Relaxed surfaces of Mg2PtSn2O8 (C2/m)

Miller indices refer to the conventional cell with roughly a = 10.0 Å, b = 6.2 Å, c = 5.3 Å, beta = 102.0°. A slab's termination, or an adsorbate's site, needn't be the most stable one. Unless it was free, the lattice is the bulk crystal's, which may come from another functional.

A (100) slab with OH added as an adsorbate (1 H, 4 Mg, 17 O, 2 Pt and 4 Sn atoms, net moment 1 μB), relaxed in r2SCAN with the first 14 atoms held:
28
Lattice="5.3498 0 0 0 6.1171 0 0 0 23.0791" pbc="T T F"
Mg 2.046 0 6.534
O 3.937 0 6.782
O 1.108 1.652 6.782
O 1.108 4.466 6.782
O 3.787 3.059 6.889
Sn 4.735 1.503 7.913
Pt 2.042 3.059 7.864
Sn 4.735 4.614 7.913
O 0.348 3.059 8.932
O 0.231 0 8.983
O 2.962 1.654 9.045
O 2.962 4.463 9.045
Mg 1.956 0 9.942
Mg 2.715 3.059 10.637
O 1.703 1.371 11.527
O 4.475 3.058 11.543
O 1.7 4.744 11.509
O 4.303 0.002 11.655
Sn 5.29 4.545 12.648
Sn 5.271 1.568 12.667
Pt 2.613 6.115 12.718
O 3.495 1.431 13.749
O 3.473 4.655 13.694
O 0.854 6.113 13.682
O 0.737 3.056 13.768
Mg 2.571 3.045 14.49
O 2.995 3.459 16.303
H 2.543 4.081 16.878

A (100) slab (4 Mg, 16 O, 2 Pt and 4 Sn atoms), relaxed in r2SCAN with the first 14 atoms held:
26
Lattice="5.3498 0 0 0 6.1171 0 0 0 23.0791" pbc="T T F"
Mg 2.046 0 6.534
O 3.937 0 6.782
O 1.108 1.652 6.782
O 1.108 4.466 6.782
O 3.787 3.059 6.889
Sn 4.735 1.503 7.913
Pt 2.042 3.059 7.864
Sn 4.735 4.614 7.913
O 0.348 3.059 8.932
O 0.231 0 8.983
O 2.962 1.654 9.045
O 2.962 4.463 9.045
Mg 1.956 0 9.942
Mg 2.715 3.059 10.637
O 1.709 1.404 11.533
O 1.71 4.713 11.533
O 4.321 0 11.644
O 4.444 3.058 11.592
Pt 2.629 0 12.714
Sn 5.285 1.556 12.663
Sn 5.285 4.561 12.663
O 0.882 0 13.688
O 3.562 1.409 13.794
O 0.733 3.058 13.794
O 3.562 4.709 13.794
Mg 2.623 3.059 14.045

A (100) slab with OH added as an adsorbate (1 H, 4 Mg, 17 O, 2 Pt and 4 Sn atoms, net moment 1 μB), relaxed in HSE06+D4 with the first 14 atoms held:
28
Lattice="5.3498 0 0 0 6.1171 0 0 0 23.0791" pbc="T T F"
Mg 2.046 0 6.534
O 3.937 0 6.782
O 1.108 1.652 6.782
O 1.108 4.466 6.782
O 3.787 3.059 6.889
Sn 4.735 1.503 7.913
Pt 2.042 3.059 7.864
Sn 4.735 4.614 7.913
O 0.348 3.059 8.932
O 0.231 0 8.983
O 2.962 1.654 9.045
O 2.962 4.463 9.045
Mg 1.956 0 9.942
Mg 2.715 3.059 10.637
O 1.707 1.378 11.515
O 4.469 3.05 11.537
O 1.708 4.731 11.487
O 4.31 6.108 11.637
Sn 5.268 1.553 12.631
Sn 5.312 4.541 12.592
Pt 2.616 6.112 12.673
O 3.507 4.647 13.647
O 0.872 6.103 13.629
O 3.532 1.397 13.741
O 0.736 3.047 13.723
Mg 2.588 3.013 14.281
O 3.203 4.094 15.812
H 2.801 4.956 15.965

A (100) slab (4 Mg, 16 O, 2 Pt and 4 Sn atoms), relaxed in HSE06+D4 with the first 14 atoms held:
26
Lattice="5.3498 0 0 0 6.1171 0 0 0 23.0791" pbc="T T F"
Mg 2.046 0 6.534
O 3.937 0 6.782
O 1.108 1.652 6.782
O 1.108 4.466 6.782
O 3.787 3.059 6.889
Sn 4.735 1.503 7.913
Pt 2.042 3.059 7.864
Sn 4.735 4.614 7.913
O 0.348 3.059 8.932
O 0.231 0 8.983
O 2.962 1.654 9.045
O 2.962 4.463 9.045
Mg 1.956 0 9.942
Mg 2.715 3.059 10.637
O 1.714 1.399 11.517
O 1.714 4.718 11.517
O 4.319 0 11.627
O 4.446 3.059 11.569
Sn 5.286 1.554 12.625
Sn 5.286 4.563 12.625
Pt 2.631 0 12.677
O 0.889 0 13.63
O 3.557 1.408 13.736
O 0.736 3.059 13.739
O 3.557 4.709 13.736
Mg 2.625 3.059 13.979
